Relaxed structures: P4/nmm TaMoN(001) on P63/mmc MnTe(11-20)

5 cells of TaMoN(001) on 1 of MnTe(11-20), with [2-10] along [0001]; the film is strained by +3.7% and −4.3% in the plane and +0.5% along its normal. The learned potential PET-MAD placed the film on the substrate, for up to three pairs of terminations. DFT then relaxed up to 6 Å on each side of the interface, with the rest of the substrate held and the rest of the film rigid, and the same atoms of each slab alone.

The interface (22 Mn, 20 Mo, 20 N, 20 Ta and 22 Te atoms), relaxed in r2SCAN+rVV10:
104
Lattice="6.5714 0 0 0 7.1233 0 0 0 51.2" pbc="T T F"
Te 1.641 2.148 6.688
Te 4.928 4.98 6.685
Mn 3.283 0.002 7.444
Mn 6.571 0.001 7.44
Mn 3.28 3.561 8.859
Mn 6.564 3.568 8.852
Te 4.93 1.294 9.284
Te 1.642 5.833 9.286
Te 1.643 2.373 11.228
Te 4.929 4.749 11.226
Mn 3.283 0.001 11.398
Mn 6.57 0.001 11.4
Te 4.928 1.187 13.431
Mn 0 3.562 13.431
Mn 3.286 3.562 13.431
Te 1.643 5.936 13.431
Mn 0 0 15.487
Mn 3.286 0 15.487
Te 1.643 2.374 15.487
Te 4.928 4.749 15.487
Te 4.928 1.187 17.544
Mn 0 3.562 17.544
Mn 3.286 3.562 17.544
Te 1.643 5.936 17.544
Mn 0 0 19.6
Mn 3.286 0 19.6
Te 1.643 2.374 19.6
Te 4.928 4.749 19.6
Te 4.928 1.187 21.656
Mn 0 3.562 21.656
Mn 3.286 3.562 21.656
Te 1.643 5.936 21.656
Mn 3.284 7.122 23.719
Mn 6.57 7.121 23.726
Te 1.639 2.376 23.805
Te 4.929 4.743 23.804
Te 4.918 1.205 25.838
Te 1.648 5.909 25.838
Mn 3.282 3.557 25.972
Mn 6.567 3.558 26.031
Mn 6.567 7.117 27.735
Mn 3.284 7.118 27.782
Te 1.607 2.314 28.062
Te 4.956 4.794 28.064
N 3.94 2.115 30.802
N 2.603 4.981 30.801
N 1.287 0.68 30.853
N 6.557 3.547 30.851
N 5.256 6.415 30.856
Ta 1.956 2.827 31.046
Ta 4.588 4.27 31.047
Ta 5.896 1.425 31.138
Ta 0.646 5.671 31.138
Ta 3.272 7.11 31.082
Mo 1.306 0.7 33.004
Mo 3.922 2.129 32.982
Mo 6.557 3.547 33
Mo 2.619 4.964 32.981
Mo 5.236 6.393 33.005
Mo 5.897 1.411 34.487
Mo 1.959 2.837 34.49
Mo 4.582 4.256 34.49
Mo 0.643 5.681 34.487
Mo 3.27 7.108 34.49
Ta 1.3 0.697 36.34
Ta 3.928 2.122 36.34
Ta 6.557 3.546 36.34
Ta 2.614 4.971 36.34
Ta 5.242 6.396 36.34
N 5.899 1.409 36.681
N 1.956 2.834 36.681
N 4.585 4.258 36.681
N 0.642 5.683 36.681
N 3.271 7.108 36.681
N 1.299 0.697 38.601
N 3.928 2.121 38.601
N 6.556 3.546 38.601
N 2.613 4.971 38.601
N 5.242 6.395 38.601
Ta 5.899 1.408 38.943
Ta 1.956 2.833 38.943
Ta 4.585 4.258 38.943
Ta 0.642 5.682 38.943
Ta 3.27 7.107 38.943
Mo 1.294 0.692 40.782
Mo 3.923 2.117 40.782
Mo 6.551 3.542 40.782
Mo 2.609 4.966 40.782
Mo 5.237 6.391 40.782
Mo 5.895 1.406 42.28
Mo 1.952 2.831 42.28
Mo 4.581 4.255 42.28
Mo 0.638 5.68 42.28
Mo 3.267 7.105 42.28
Ta 1.299 0.696 44.114
Ta 3.928 2.12 44.114
Ta 6.556 3.545 44.114
Ta 2.614 4.97 44.114
Ta 5.242 6.394 44.114
N 5.899 1.406 44.483
N 1.956 2.831 44.483
N 4.584 4.255 44.483
N 0.642 5.68 44.483
N 3.27 7.105 44.483

The slab of P63/mmc MnTe(11-20) alone (22 Mn and 22 Te atoms), relaxed in r2SCAN+rVV10:
44
Lattice="6.5714 0 0 0 7.1233 0 0 0 35.84" pbc="T T F"
Te 1.641 2.148 7.066
Te 4.928 4.98 7.063
Mn 3.283 0.002 7.822
Mn 6.571 0.001 7.818
Mn 3.28 3.561 9.237
Mn 6.564 3.568 9.23
Te 4.93 1.294 9.662
Te 1.642 5.833 9.664
Te 1.643 2.373 11.606
Te 4.929 4.749 11.604
Mn 3.283 0.001 11.776
Mn 6.57 0.001 11.778
Te 4.928 1.187 13.809
Mn 0 3.562 13.809
Mn 3.286 3.562 13.809
Te 1.643 5.936 13.809
Mn 0 0 15.866
Mn 3.286 0 15.866
Te 1.643 2.374 15.866
Te 4.928 4.749 15.866
Te 4.928 1.187 17.922
Mn 0 3.562 17.922
Mn 3.286 3.562 17.922
Te 1.643 5.936 17.922
Mn 0 0 19.978
Mn 3.286 0 19.978
Te 1.643 2.374 19.978
Te 4.928 4.749 19.978
Te 4.928 1.187 22.035
Mn 0 3.562 22.035
Mn 3.286 3.562 22.035
Te 1.643 5.936 22.035
Mn 0 0 24.035
Mn 3.285 0 24.035
Te 1.643 2.367 24.18
Te 4.928 4.755 24.179
Te 4.929 1.293 26.111
Te 1.64 5.83 26.111
Mn 3.279 3.558 26.546
Mn 6.564 3.566 26.561
Mn 3.284 -0.001 27.878
Mn 6.57 7.122 27.882
Te 1.642 2.118 28.562
Te 4.925 5.004 28.564

The strained slab of P4/nmm TaMoN(001) alone (20 Mo, 20 N and 20 Ta atoms), relaxed in r2SCAN+rVV10:
60
Lattice="6.5714 0 0 0 7.1233 0 0 0 26.88" pbc="T T F"
N 1.299 0.699 6.569
N 3.928 2.124 6.569
N 6.556 3.548 6.57
N 2.614 4.973 6.569
N 5.242 6.398 6.569
Ta 5.899 1.412 6.961
Ta 1.957 2.837 6.961
Ta 4.585 4.262 6.961
Ta 0.642 5.686 6.961
Ta 3.271 7.111 6.961
Mo 1.299 0.699 8.778
Mo 3.928 2.123 8.778
Mo 6.556 3.548 8.778
Mo 2.614 4.973 8.778
Mo 5.242 6.397 8.777
Mo 5.899 1.411 10.292
Mo 1.956 2.836 10.292
Mo 4.585 4.26 10.292
Mo 0.642 5.685 10.292
Mo 3.27 7.109 10.292
Ta 1.299 0.699 12.139
Ta 3.928 2.124 12.139
Ta 6.556 3.548 12.139
Ta 2.614 4.973 12.139
Ta 5.242 6.398 12.139
N 5.899 1.411 12.48
N 1.956 2.836 12.48
N 4.585 4.26 12.48
N 0.642 5.685 12.48
N 3.27 7.109 12.48
N 1.299 0.698 14.4
N 3.928 2.123 14.4
N 6.556 3.548 14.4
N 2.613 4.972 14.4
N 5.242 6.397 14.4
Ta 5.899 1.41 14.742
Ta 1.956 2.835 14.742
Ta 4.585 4.26 14.742
Ta 0.642 5.684 14.742
Ta 3.27 7.109 14.742
Mo 1.294 0.694 16.581
Mo 3.923 2.119 16.581
Mo 6.551 3.543 16.581
Mo 2.608 4.968 16.581
Mo 5.237 6.393 16.581
Mo 5.895 1.408 18.079
Mo 1.952 2.832 18.079
Mo 4.581 4.257 18.079
Mo 0.638 5.682 18.079
Mo 3.267 7.106 18.079
Ta 1.299 0.697 19.913
Ta 3.928 2.122 19.913
Ta 6.556 3.547 19.913
Ta 2.613 4.971 19.913
Ta 5.242 6.396 19.913
N 5.899 1.408 20.282
N 1.956 2.833 20.282
N 4.584 4.257 20.282
N 0.641 5.682 20.282
N 3.27 7.106 20.282
